Relaxed surfaces of Sr5Sn3O4Ca4Na2 (Cmmm)

Miller indices refer to the conventional cell with roughly a = 5.0 Å, b = 33.7 Å, c = 5.0 Å. A slab's termination, or an adsorbate's site, needn't be the most stable one. Unless it was free, the lattice is the bulk crystal's, which may come from another functional.

A (100) slab (12 Ca, 6 Na, 12 O, 9 Sn and 15 Sr atoms), relaxed in RPBE:
54
Lattice="5.2229 0 0 0 34.1354 0 0 0 20.5656" pbc="T T F"
Sr 0 0 7.561
Sr 2.611 2.611 7.602
Na 2.611 7.275 7.636
Sr 0 14.388 7.622
Sr 0 19.747 7.622
Na 2.611 26.86 7.636
Sr 2.611 31.524 7.602
Ca 0 5.136 7.74
Ca 0 28.999 7.74
O 0 2.62 7.762
O 0 31.515 7.762
O 0 7.36 7.925
Ca 0 9.609 7.905
Sn 2.611 11.794 7.945
Sn 2.611 22.341 7.945
Ca 0 24.527 7.905
O 0 26.775 7.925
Sn 2.611 17.068 8.073
Sn 2.611 0 10.283
Sr 0 2.537 10.283
Sn 2.611 5.074 10.283
Ca 0 7.312 10.283
O 0 9.577 10.283
Na 2.611 9.714 10.283
Ca 0 11.936 10.283
O 0 14.351 10.283
Sr 2.611 14.362 10.283
Sr 0 17.068 10.283
O 0 19.785 10.283
Sr 2.611 19.774 10.283
Ca 0 22.2 10.283
Na 2.611 24.422 10.283
O 0 24.558 10.283
Ca 0 26.823 10.283
Sn 2.611 29.062 10.283
Sr 0 31.598 10.283
Sn 2.611 17.068 12.492
O 0 7.36 12.641
Sn 2.611 11.794 12.621
Sn 2.611 22.341 12.621
O 0 26.775 12.641
Ca 0 9.609 12.661
Ca 0 24.527 12.661
O 0 2.62 12.803
Ca 0 5.136 12.826
Ca 0 28.999 12.826
O 0 31.515 12.803
Na 2.611 7.275 12.929
Sr 0 14.388 12.943
Sr 0 19.747 12.943
Na 2.611 26.86 12.929
Sr 0 0 13.005
Sr 2.611 2.611 12.964
Sr 2.611 31.524 12.964

A (100) slab with N added as an adsorbate (12 Ca, 1 N, 6 Na, 12 O, 9 Sn and 15 Sr atoms), relaxed in RPBE with the first 36 atoms held:
55
Lattice="5.2229 0 0 0 34.1354 0 0 0 20.5656" pbc="T T F"
Sr 0 0 6.311
Sr 2.611 2.611 6.352
Na 2.611 7.275 6.386
Sr 0 14.388 6.372
Sr 0 19.747 6.372
Na 2.611 26.86 6.386
Sr 2.611 31.524 6.352
O 0 2.62 6.512
Ca 0 5.136 6.49
Ca 0 28.999 6.49
O 0 31.515 6.512
O 0 7.36 6.675
Ca 0 9.609 6.655
Sn 2.611 11.794 6.695
Sn 2.611 22.341 6.695
Ca 0 24.527 6.655
O 0 26.775 6.675
Sn 2.611 17.068 6.823
Sn 2.611 0 9.033
Sr 0 2.537 9.033
Sn 2.611 5.074 9.033
Ca 0 7.312 9.033
O 0 9.577 9.033
Na 2.611 9.714 9.033
Ca 0 11.936 9.033
O 0 14.351 9.033
Sr 2.611 14.362 9.033
Sr 0 17.068 9.033
O 0 19.785 9.033
Sr 2.611 19.774 9.033
Ca 0 22.2 9.033
Na 2.611 24.422 9.033
O 0 24.558 9.033
Ca 0 26.823 9.033
Sn 2.611 29.062 9.033
Sr 0 31.598 9.033
Sn 2.611 17.067 11.246
O 0 7.352 11.392
Ca 0 9.592 11.414
Sn 2.611 11.801 11.369
Sn 2.611 22.335 11.369
Ca 0 24.544 11.414
O 0 26.784 11.392
N 2.611 0.001 11.516
O 0 2.691 11.525
Ca 0 5.079 11.537
Ca 0 29.057 11.537
O 0 31.443 11.525
Na 2.611 7.256 11.639
Na 2.611 26.88 11.639
Sr 0 -0.001 11.69
Sr 2.611 2.456 11.703
Sr 0 14.385 11.688
Sr 0 19.751 11.688
Sr 2.611 31.68 11.703

A (100) slab with N added as an adsorbate (12 Ca, 1 N, 6 Na, 12 O, 9 Sn and 15 Sr atoms), relaxed in RPBE with the first 36 atoms held:
55
Lattice="5.2229 0 0 0 34.1354 0 0 0 20.5656" pbc="T T F"
Sr 0 0 6.311
Sr 2.611 2.611 6.352
Na 2.611 7.275 6.386
Sr 0 14.388 6.372
Sr 0 19.747 6.372
Na 2.611 26.86 6.386
Sr 2.611 31.524 6.352
O 0 2.62 6.512
Ca 0 5.136 6.49
Ca 0 28.999 6.49
O 0 31.515 6.512
O 0 7.36 6.675
Ca 0 9.609 6.655
Sn 2.611 11.794 6.695
Sn 2.611 22.341 6.695
Ca 0 24.527 6.655
O 0 26.775 6.675
Sn 2.611 17.068 6.823
Sn 2.611 0 9.033
Sr 0 2.537 9.033
Sn 2.611 5.074 9.033
Ca 0 7.312 9.033
O 0 9.577 9.033
Na 2.611 9.714 9.033
Ca 0 11.936 9.033
O 0 14.351 9.033
Sr 2.611 14.362 9.033
Sr 0 17.068 9.033
O 0 19.785 9.033
Sr 2.611 19.774 9.033
Ca 0 22.2 9.033
Na 2.611 24.422 9.033
O 0 24.558 9.033
Ca 0 26.823 9.033
Sn 2.611 29.062 9.033
Sr 0 31.598 9.033
Sn 2.612 17.071 11.245
N 2.615 4.887 11.292
O 0.002 7.397 11.353
Ca 0.001 9.6 11.402
Sn 2.611 11.815 11.363
Sn 2.611 22.34 11.374
Ca 0 24.523 11.413
O 0 26.763 11.389
O 0.002 2.458 11.548
Ca 5.218 5.097 11.507
O 0.001 31.444 11.545
Ca 0 28.999 11.567
Sr 0 0.021 11.697
Na 2.608 7.213 11.654
Sr 0 14.39 11.684
Sr 0 19.751 11.69
Na 2.611 26.851 11.673
Sr 2.611 31.497 11.698
Sr 2.61 2.625 11.843
